Relaxed point defects in SbCuSe2 (Pnma)

Each is one defect in a periodic cell, named by the atoms that it adds and removes. Nearby atoms may have rearranged, and its site needn't be the most stable one. Unless it was free, the lattice is the bulk crystal's, which may come from another functional.

Cu in place of one Sb atom (Cu17Sb15Se32, charge -2), loosely relaxed in r2SCAN+rVV10:
64
Lattice="6.3468 -7.9377 0 6.3468 7.9377 0 0 0 14.9236" pbc="T T T"
Sb 7.742 -3.126 0.907
Sb 7.758 0.991 0.921
Sb 7.743 5.122 0.907
Se 4.046 0.994 1.295
Se 3.961 -2.935 1.439
Se 10.308 0.99 1.427
Se 3.961 4.899 1.442
Cu 1.82 1.003 1.886
Cu 4.676 -4.946 2.53
Cu 11.002 -1.024 2.529
Cu 4.813 -0.946 2.511
Cu 4.845 2.917 2.514
Se 7.053 -5.008 2.58
Se 7.187 -1.042 2.627
Se 7.214 3.027 2.623
Se 7.042 7.011 2.58
Cu 7.891 -4.944 4.814
Cu 1.56 -1.008 4.809
Se 3.962 -0.99 4.776
Se 10.311 -0.989 4.838
Se 3.951 2.974 4.768
Se 10.306 2.971 4.834
Cu 7.923 -1.01 4.912
Cu 7.917 2.971 4.913
Se 7.159 -2.991 6.048
Se 0.832 0.99 6.002
Se 7.129 0.982 6.017
Se 7.165 4.973 6.036
Sb 4.569 0.995 6.542
Sb 4.599 -2.96 6.563
Sb 10.982 0.994 6.597
Sb 4.604 4.94 6.56
Sb 8.098 -4.967 8.345
Sb 1.75 -0.989 8.347
Sb 8.086 -0.99 8.335
Sb 8.085 2.972 8.332
Se 5.544 -4.961 8.887
Se 5.535 -0.986 8.902
Se 11.888 -0.989 8.889
Se 5.536 2.975 8.897
Cu 4.784 -2.978 10.047
Cu 11.117 0.997 10.042
Cu 4.781 4.965 10.045
Se 2.386 -2.984 10.094
Se 8.733 -2.972 10.091
Se 2.37 0.994 10.136
Cu 4.765 0.998 10.051
Se 8.723 0.992 10.095
Se 5.57 -6.946 12.299
Se 5.584 -2.977 12.305
Se 5.558 0.992 12.322
Se 5.565 4.959 12.306
Cu 7.987 -3.015 12.382
Cu 1.6 1.009 12.449
Cu 7.952 0.997 12.382
Cu 7.964 5.015 12.379
Se 8.72 2.99 13.45
Se 8.699 -4.96 13.535
Se 2.344 -0.979 13.525
Se 8.723 -0.993 13.455
Sb 4.917 -4.948 14.021
Sb 11.265 -1.006 14.023
Sb 4.873 -0.946 14.126
Sb 4.877 2.928 14.128

Sb in place of one Se atom (Cu16Sb17Se31, charge -1), relaxed in r2SCAN+rVV10:
64
Lattice="6.3468 -7.9377 0 6.3468 7.9377 0 0 0 14.9236" pbc="T T T"
Sb 7.737 0.954 0.837
Sb 7.732 5.003 0.839
Sb 7.744 -2.985 0.907
Sb 1.398 1.01 0.912
Se 3.928 -2.982 1.422
Se 4.003 0.977 1.382
Se 10.276 0.985 1.421
Se 4.001 4.977 1.375
Cu 4.739 -1.011 2.531
Cu 11.074 -0.989 2.544
Cu 4.726 2.98 2.515
Cu 4.528 -4.97 2.578
Se 7.121 -0.985 2.63
Se 7.13 2.98 2.585
Se 7.112 6.945 2.628
Sb 7.029 -4.96 2.77
Se 3.976 -0.997 4.819
Se 10.317 -0.985 4.83
Se 3.996 2.98 4.824
Cu 1.587 -0.998 4.877
Cu 7.929 -0.993 4.881
Cu 7.892 2.98 4.871
Se 10.277 2.981 4.904
Cu 7.983 -4.951 5.085
Se 7.163 0.991 6.013
Se 7.16 4.967 6.015
Se 7.169 -2.928 6.095
Se 0.826 0.951 6.082
Sb 4.609 -2.955 6.619
Sb 4.62 0.996 6.574
Sb 10.959 0.977 6.621
Sb 4.618 4.959 6.576
Sb 1.754 -0.972 8.316
Sb 8.101 -1.006 8.321
Sb 8.108 2.979 8.312
Sb 8.131 -4.957 8.374
Se 5.566 -4.963 8.883
Se 5.555 -0.986 8.911
Se 5.552 2.978 8.883
Se 5.556 6.941 8.909
Cu 4.795 -2.984 10.034
Cu 4.781 1.002 10.026
Cu 11.138 0.998 10.035
Cu 4.787 4.957 10.031
Se 2.405 -2.991 10.064
Se 8.746 -2.968 10.113
Se 2.395 0.987 10.106
Se 8.747 1.011 10.068
Se 5.607 -6.907 12.288
Se 5.595 -3.01 12.291
Se 5.571 1.006 12.288
Cu 7.952 1.037 12.323
Cu 7.98 4.919 12.327
Se 5.595 4.955 12.289
Cu 7.978 -2.964 12.401
Cu 1.644 0.969 12.398
Se 2.425 -1.05 13.397
Se 8.765 -0.934 13.384
Se 2.384 2.973 13.473
Se 8.71 2.973 13.51
Sb 4.935 -1 14.002
Sb 11.279 -0.977 13.998
Sb 4.91 -4.959 14.078
Sb 4.91 2.983 14.068

Sb in place of one Cu atom (Cu15Sb17Se32, charge +2), loosely relaxed in r2SCAN+rVV10:
64
Lattice="6.3468 -7.9377 0 6.3468 7.9377 0 0 0 14.9236" pbc="T T T"
Sb 7.736 -2.955 0.845
Sb 7.803 0.907 0.78
Sb 1.382 0.971 0.846
Sb 7.801 5.046 0.778
Se 10.339 -2.709 1.248
Se 3.987 0.731 1.237
Se 3.971 -2.991 1.419
Se 10.321 1.016 1.418
Cu 4.813 -4.958 2.5
Se 7.223 -4.961 2.644
Cu 4.742 -1.077 2.636
Se 0.795 -0.981 2.615
Se 7.138 -1.004 2.615
Cu 11.095 -0.895 2.644
Se 7.13 2.977 2.628
Sb 4.44 2.977 2.719
Se 10.256 2.981 4.745
Cu 1.562 -0.997 4.907
Se 3.948 -0.96 4.872
Cu 7.901 -0.985 4.908
Se 10.288 -1.014 4.873
Cu 7.86 2.99 4.904
Cu 7.832 -4.975 4.969
Se 3.855 2.983 5.377
Se 7.097 -6.971 6.024
Se 7.103 -2.961 6.014
Se 7.161 0.99 6.071
Se 7.161 4.98 6.08
Sb 4.552 -3.013 6.523
Sb 10.894 1.037 6.525
Sb 4.68 0.817 6.857
Sb 4.68 5.147 6.855
Sb 8.055 -4.963 8.328
Sb 8.122 2.977 8.323
Sb 1.794 -0.975 8.356
Sb 8.14 -1.005 8.351
Se 5.512 -4.96 8.852
Se 5.595 -1.039 8.937
Se 5.583 2.978 8.933
Se 5.594 6.977 8.939
Cu 4.753 -3.013 9.988
Cu 4.805 0.973 9.987
Cu 11.118 1.025 9.987
Cu 4.774 4.975 9.984
Se 2.39 -2.967 10.082
Se 8.745 -2.992 10.091
Se 2.424 1.007 10.09
Se 8.752 0.984 10.082
Se 5.597 -6.904 12.225
Se 5.599 -3.025 12.22
Se 5.576 4.984 12.247
Cu 1.634 0.999 12.348
Se 5.566 0.964 12.258
Cu 7.947 1.01 12.332
Cu 7.961 4.95 12.339
Cu 7.981 -2.992 12.356
Se 2.372 -1.018 13.467
Se 8.717 -0.964 13.458
Se 2.393 2.968 13.499
Se 8.722 2.974 13.478
Sb 4.965 2.979 13.921
Sb 4.931 -4.961 14.003
Sb 4.954 -1.078 13.961
Sb 11.299 -0.919 13.96
